Relaxed structures: BaCu2O3

Biaxial strain was applied to BaCu2O3 in the (001) plane. Positive strain is tensile. Indices refer to the conventional cell of the ordered crystal (Cmmm). The atoms and the rest of the lattice relaxed, so that the only stress is the imposed one.

BaCu2O3 (Cmmm), relaxed in PBEsol (GPAW):
{"group": "Cmmm", "cell": {"a": 3.978, "b": 11.584, "c": 3.862}, "sites": [["Ba", "2a", 0, 0, 0], ["Cu", "4j", 0, 0.3364, 0.5], ["O", "2c", 0, 0.5, 0.5], ["O", "4j", 0, 0.1739, 0.5]]}

BaCu2O3 (Cmmm), -1% biaxial strain in the (001) plane, relaxed in r2SCAN (VASP):
{"group": "Cmmm", "cell": {"a": 3.941, "b": 11.471, "c": 3.923}, "sites": [["Ba", "2a", 0, 0, 0], ["Cu", "4j", 0, 0.3363, 0.5], ["O", "2c", 0, 0.5, 0.5], ["O", "4j", 0, 0.173, 0.5]]}

BaCu2O3 (Cmmm), -1% biaxial strain in the (001) plane, relaxed in PBEsol (GPAW):
{"group": "Cmmm", "cell": {"a": 3.938, "b": 11.468, "c": 3.896}, "sites": [["Ba", "2a", 0, 0, 0], ["Cu", "4j", 0, 0.3363, 0.5], ["O", "2c", 0, 0.5, 0.5], ["O", "4j", 0, 0.1727, 0.5]]}

BaCu2O3 (Cmmm), -0.5% biaxial strain in the (001) plane, relaxed in r2SCAN (VASP):
{"group": "Cmmm", "cell": {"a": 3.961, "b": 11.529, "c": 3.906}, "sites": [["Ba", "2a", 0, 0, 0], ["Cu", "4j", 0, 0.3363, 0.5], ["O", "2c", 0, 0.5, 0.5], ["O", "4j", 0, 0.1736, 0.5]]}

BaCu2O3 (Cmmm), -0.5% biaxial strain in the (001) plane, relaxed in PBEsol (GPAW):
{"group": "Cmmm", "cell": {"a": 3.958, "b": 11.526, "c": 3.879}, "sites": [["Ba", "2a", 0, 0, 0], ["Cu", "4j", 0, 0.3364, 0.5], ["O", "2c", 0, 0.5, 0.5], ["O", "4j", 0, 0.1733, 0.5]]}

BaCu2O3 (Cmmm), +0.5% biaxial strain in the (001) plane, relaxed in r2SCAN (VASP):
{"group": "Cmmm", "cell": {"a": 4.001, "b": 11.645, "c": 3.871}, "sites": [["Ba", "2a", 0, 0, 0], ["Cu", "4j", 0, 0.3363, 0.5], ["O", "2c", 0, 0.5, 0.5], ["O", "4j", 0, 0.1747, 0.5]]}

BaCu2O3 (Cmmm), +0.5% biaxial strain in the (001) plane, relaxed in PBEsol (GPAW):
{"group": "Cmmm", "cell": {"a": 3.998, "b": 11.642, "c": 3.844}, "sites": [["Ba", "2a", 0, 0, 0], ["Cu", "4j", 0, 0.3364, 0.5], ["O", "2c", 0, 0.5, 0.5], ["O", "4j", 0, 0.1745, 0.5]]}

BaCu2O3 (Cmmm), +1% biaxial strain in the (001) plane, relaxed in r2SCAN (VASP):
{"group": "Cmmm", "cell": {"a": 4.021, "b": 11.703, "c": 3.855}, "sites": [["Ba", "2a", 0, 0, 0], ["Cu", "4j", 0, 0.3362, 0.5], ["O", "2c", 0, 0.5, 0.5], ["O", "4j", 0, 0.1752, 0.5]]}

BaCu2O3 (Cmmm), +1% biaxial strain in the (001) plane, relaxed in PBEsol (GPAW):
{"group": "Cmmm", "cell": {"a": 4.018, "b": 11.7, "c": 3.828}, "sites": [["Ba", "2a", 0, 0, 0], ["Cu", "4j", 0, 0.3364, 0.5], ["O", "2c", 0, 0.5, 0.5], ["O", "4j", 0, 0.1751, 0.5]]}

BaCu2O3 (Cmmm), +1% biaxial strain in the (001) plane, other dimensions held, relaxed in r2SCAN (VASP):
{"group": "Cmmm", "cell": {"a": 4.021, "b": 11.703, "c": 3.888}, "sites": [["Ba", "2a", 0, 0, 0], ["Cu", "4j", 0, 0.3362, 0.5], ["O", "2c", 0, 0.5, 0.5], ["O", "4j", 0, 0.1751, 0.5]]}

BaCu2O3 (Cmmm), +1% biaxial strain in the (001) plane, other dimensions held, relaxed in PBEsol (GPAW):
{"group": "Cmmm", "cell": {"a": 4.018, "b": 11.7, "c": 3.862}, "sites": [["Ba", "2a", 0, 0, 0], ["Cu", "4j", 0, 0.3365, 0.5], ["O", "2c", 0, 0.5, 0.5], ["O", "4j", 0, 0.175, 0.5]]}
